Relaxed structures: I4/mmm WSi2(001) on P3221 SiO2(01-11)

10 cells of WSi2(001) on 3 of SiO2(01-11), with [3-10] along [10-1-1]; the film is strained by +2.1% and −4.5% in the plane and +0.7% along its normal. The learned potential PET-MAD placed the film on the substrate, for up to three pairs of terminations. DFT then relaxed up to 6 Å on each side of the interface, with the rest of the substrate held and the rest of the film rigid, and the same atoms of each slab alone.

The interface (108 O, 114 Si and 30 W atoms), relaxed in r2SCAN+rVV10:
252
Lattice="7.311 6.8404 0 -7.311 6.8404 0 0 0 44.8" pbc="T T F"
O -1.329 5.478 6.923
O 3.545 5.478 6.923
O 1.108 12.318 6.923
O -3.066 3.472 7.722
O 1.808 3.472 7.722
O -0.629 10.313 7.722
Si -2.143 4.816 8.037
Si 2.731 4.816 8.037
Si 0.294 11.656 8.037
O -0.113 1.616 8.187
O -2.55 8.456 8.187
O 2.324 8.456 8.187
Si 1.31 2.265 8.607
Si -1.127 9.106 8.607
Si 3.747 9.106 8.607
O -5.008 7.83 8.736
O -0.134 7.83 8.736
O 4.74 7.83 8.736
O -3.228 5.864 8.826
O 1.646 5.864 8.826
O -0.791 12.705 8.826
Si -3.504 7.403 8.892
Si 1.37 7.403 8.892
Si 6.244 7.403 8.892
O -1.294 4.306 9.395
O 3.58 4.306 9.395
O 1.143 11.146 9.395
O 1.1 2.708 10.168
O -1.337 9.549 10.168
O 3.537 9.549 10.168
O -0.722 0.84 10.838
O -3.159 7.68 10.838
O 1.715 7.68 10.838
Si -1.28 4.703 10.926
Si 3.594 4.703 10.926
Si 1.157 11.543 10.926
O -5.162 5.973 11.21
O -0.288 5.973 11.21
O 4.586 5.973 11.21
Si 0.173 2.236 11.36
Si -2.264 9.077 11.36
Si 2.61 9.077 11.36
O -2.695 5.136 11.561
O 2.179 5.136 11.561
O -0.258 11.976 11.561
O -0.857 3.386 11.789
Si -3.714 6.329 11.78
Si 1.16 6.329 11.78
Si 6.034 6.329 11.78
O -3.294 10.226 11.789
O 1.58 10.226 11.789
O 1.107 1.922 12.616
O -1.33 8.762 12.616
O 3.544 8.762 12.616
O -3.767 6.646 13.356
O 1.107 6.646 13.356
O 5.981 6.646 13.356
Si 1.132 2.183 14.211
Si -1.305 9.024 14.211
Si 3.569 9.024 14.211
O -0.762 5.115 14.359
O 4.112 5.115 14.359
O 1.675 11.955 14.359
O -2.782 3.445 14.531
O 2.092 3.444 14.531
O -0.345 10.285 14.531
Si -4.701 6.402 14.646
Si 0.173 6.402 14.646
Si 5.047 6.402 14.646
O -0.345 2.519 14.761
O -2.782 9.36 14.761
O 2.092 9.36 14.761
O -5.636 7.689 14.934
O -0.762 7.689 14.934
O 4.112 7.689 14.934
Si -1.305 3.78 15.082
Si 3.569 3.78 15.082
Si 1.132 10.621 15.082
O -3.767 6.158 15.937
O 1.107 6.158 15.937
O 5.981 6.158 15.937
O -1.33 4.042 16.677
O 3.544 4.042 16.677
O 1.107 10.882 16.677
Si -3.742 6.419 17.532
Si 1.132 6.419 17.532
Si 6.006 6.419 17.532
O 1.675 2.51 17.681
O -0.762 9.351 17.681
O 4.112 9.351 17.681
O -0.345 0.84 17.853
O -2.782 7.68 17.853
O 2.092 7.68 17.853
Si -2.264 3.797 17.968
Si 2.61 3.797 17.968
Si 0.173 10.638 17.968
O -5.219 6.755 18.083
O -0.345 6.755 18.083
O 4.529 6.755 18.083
O -3.199 5.085 18.255
O 1.675 5.085 18.255
O -0.762 11.925 18.255
Si 1.132 1.176 18.404
Si -1.305 8.016 18.404
Si 3.569 8.016 18.404
O -1.33 3.553 19.259
O 3.544 3.553 19.259
O 1.107 10.393 19.259
O 1.107 1.437 19.999
O -1.33 8.277 19.999
O 3.544 8.277 19.999
Si 1.208 10.672 20.849
Si -1.262 3.845 20.855
Si 3.553 3.835 20.86
O 6.515 6.751 21.001
O -5.151 5.111 21.135
O -3.073 6.76 21.097
O -0.302 5.116 21.181
O 4.555 5.063 21.166
Si 0.16 1.183 21.276
Si -2.221 8.111 21.333
O -0.288 10.989 21.345
O -2.739 4.16 21.412
Si 2.736 8.069 21.391
O 2.103 4.19 21.466
O 1.746 6.782 21.474
O -0.702 2.516 21.576
O -3.255 9.323 21.551
O 1.804 9.377 21.606
Si -1.27 12.217 21.711
Si -3.689 5.426 21.752
Si 1.109 5.369 21.942
O -6.199 7.705 22.524
O 3.917 7.915 22.487
O -1.258 8.15 22.625
O -3.728 5.673 23.336
O -1.227 12.335 23.31
O 0.839 5.269 23.555
Si 1.31 1.312 24.053
O 2.346 2.536 24.101
Si 3.98 8.208 24.075
Si -1.226 8.219 24.245
O -2.462 2.718 24.394
O 2.458 8.447 24.511
O 1.8 11.055 24.541
O 4.018 4.449 24.625
O -0.073 1.816 24.683
Si -4.581 5.531 24.695
Si 5.286 5.459 24.712
O -1.136 6.655 24.67
O 0.011 9.117 24.765
Si 0.088 5.659 24.935
O -5.51 6.854 24.872
O 4.668 6.965 24.861
O -2.585 8.786 24.911
Si 1.521 9.586 25.206
Si -3.826 9.841 25.164
Si -1.222 2.627 25.46
O -0.568 4.262 25.704
O -0.968 11.828 25.841
O -3.547 5.511 25.926
O 1.069 6.397 25.972
Si 2.64 2.933 27.409
Si -1.87 1.755 27.511
Si 2.163 9.746 27.457
Si -0.634 11.497 27.461
Si -3.52 5.751 27.564
Si 1.003 6.992 27.559
Si -0.659 4.341 27.657
Si 3.748 5.722 27.666
Si -6.4 7.091 27.651
Si -2.137 8.427 27.661
W 0.277 2.342 28.839
W -1.317 6.422 28.848
W 3.14 7.807 28.831
W 1.602 11.878 28.817
W -2.789 3.676 28.94
W 0.171 9.129 28.916
W -2.727 10.546 28.867
W 1.59 4.981 28.98
W 6.017 6.502 29.02
W -4.208 7.782 28.992
Si 2.414 2.985 30.208
Si -0.613 4.359 30.217
Si -3.491 5.731 30.205
Si 3.825 5.744 30.193
Si -6.407 7.096 30.199
Si 0.912 7.096 30.179
Si -2.039 8.477 30.193
Si 5.287 8.512 30.21
Si 2.322 9.828 30.164
Si -0.548 11.219 30.173
Si 0.191 2.321 31.51
Si -2.779 3.681 31.507
Si 1.628 5.051 31.505
Si -1.287 6.424 31.493
Si 6.018 6.419 31.509
Si -4.216 7.784 31.514
Si 3.087 7.793 31.495
Si 0.171 9.153 31.484
Si -2.741 10.535 31.505
Si 1.626 11.883 31.495
W 2.364 3 32.82
W -0.561 4.368 32.82
W -3.485 5.736 32.82
W 3.826 5.736 32.82
W -6.409 7.104 32.82
W 0.902 7.104 32.82
W -2.023 8.473 32.82
W 5.288 8.473 32.82
W 2.364 9.841 32.82
W -0.561 11.209 32.82
Si 0.171 2.315 34.124
Si -2.753 3.683 34.124
Si 1.633 5.051 34.124
Si -1.291 6.419 34.124
Si 6.02 6.419 34.124
Si -4.215 7.787 34.124
Si 3.095 7.787 34.124
Si 0.171 9.155 34.124
Si -2.753 10.523 34.124
Si 1.633 11.891 34.124
Si 2.364 2.998 35.437
Si -0.56 4.367 35.437
Si -3.485 5.734 35.437
Si 3.826 5.734 35.437
Si -6.409 7.103 35.437
Si 0.902 7.103 35.437
Si -2.022 8.471 35.437
Si 5.289 8.471 35.437
Si 2.364 9.839 35.437
Si -0.56 11.207 35.437
W 0.171 2.315 36.684
W -2.753 3.683 36.684
W 1.634 5.052 36.684
W -1.291 6.42 36.684
W 6.02 6.42 36.684
W -4.215 7.788 36.684
W 3.096 7.788 36.684
W 0.171 9.156 36.684
W -2.753 10.524 36.684
W 1.634 11.892 36.684
Si 2.37 3.001 38.005
Si -0.554 4.369 38.005
Si -3.479 5.737 38.005
Si 3.832 5.737 38.005
Si -6.403 7.106 38.005
Si 0.908 7.106 38.005
Si -2.017 8.474 38.005
Si 5.295 8.474 38.005
Si 2.37 9.842 38.005
Si -0.554 11.21 38.005

The strained slab of I4/mmm WSi2(001) alone (60 Si and 30 W atoms), relaxed in r2SCAN+rVV10:
90
Lattice="7.311 6.8404 0 -7.311 6.8404 0 0 0 24" pbc="T T F"
Si 2.376 3.019 6.816
Si -0.549 4.387 6.816
Si -3.473 5.755 6.816
Si 3.838 5.755 6.816
Si -6.398 7.123 6.816
Si 0.913 7.123 6.816
Si -2.011 8.491 6.816
Si 5.3 8.492 6.816
Si 2.375 9.859 6.816
Si -0.549 11.228 6.816
W 0.182 2.335 8.104
W -2.742 3.703 8.104
W 1.644 5.071 8.104
W -1.28 6.439 8.104
W 6.031 6.439 8.104
W -4.205 7.807 8.104
W 3.107 7.807 8.104
W 0.182 9.175 8.104
W -2.742 10.543 8.104
W 1.644 11.912 8.104
Si 2.376 3.019 9.371
Si -0.549 4.387 9.371
Si -3.473 5.755 9.371
Si 3.838 5.755 9.371
Si -6.398 7.123 9.371
Si 0.913 7.123 9.371
Si -2.011 8.492 9.371
Si 5.3 8.492 9.371
Si 2.376 9.86 9.371
Si -0.549 11.228 9.371
Si 0.182 2.335 10.68
Si -2.743 3.703 10.68
Si 1.644 5.071 10.68
Si -1.28 6.439 10.68
Si 6.031 6.439 10.68
Si -4.205 7.808 10.68
Si 3.106 7.808 10.68
Si 0.182 9.176 10.68
Si -2.743 10.544 10.68
Si 1.644 11.912 10.68
W 2.375 3.019 11.999
W -0.549 4.388 11.999
W -3.474 5.756 11.999
W 3.837 5.756 11.999
W -6.398 7.124 11.999
W 0.913 7.124 11.999
W -2.011 8.492 11.999
W 5.3 8.492 11.999
W 2.375 9.86 11.999
W -0.549 11.228 11.999
Si 0.183 2.334 13.304
Si -2.742 3.702 13.304
Si 1.645 5.07 13.304
Si -1.28 6.438 13.304
Si 6.032 6.438 13.304
Si -4.204 7.806 13.304
Si 3.107 7.806 13.304
Si 0.183 9.174 13.304
Si -2.742 10.542 13.304
Si 1.645 11.91 13.304
Si 2.376 3.018 14.617
Si -0.549 4.386 14.617
Si -3.473 5.754 14.617
Si 3.838 5.754 14.617
Si -6.398 7.122 14.617
Si 0.913 7.122 14.617
Si -2.011 8.49 14.617
Si 5.3 8.49 14.617
Si 2.376 9.858 14.617
Si -0.549 11.226 14.617
W 0.183 2.335 15.864
W -2.741 3.703 15.864
W 1.645 5.071 15.864
W -1.279 6.439 15.864
W 6.032 6.439 15.864
W -4.204 7.807 15.864
W 3.107 7.807 15.864
W 0.183 9.175 15.864
W -2.741 10.543 15.864
W 1.645 11.911 15.864
Si 2.382 3.021 17.185
Si -0.543 4.389 17.185
Si -3.467 5.757 17.185
Si 3.844 5.757 17.185
Si -6.392 7.125 17.185
Si 0.919 7.125 17.185
Si -2.005 8.493 17.185
Si 5.306 8.493 17.185
Si 2.382 9.861 17.185
Si -0.543 11.229 17.185
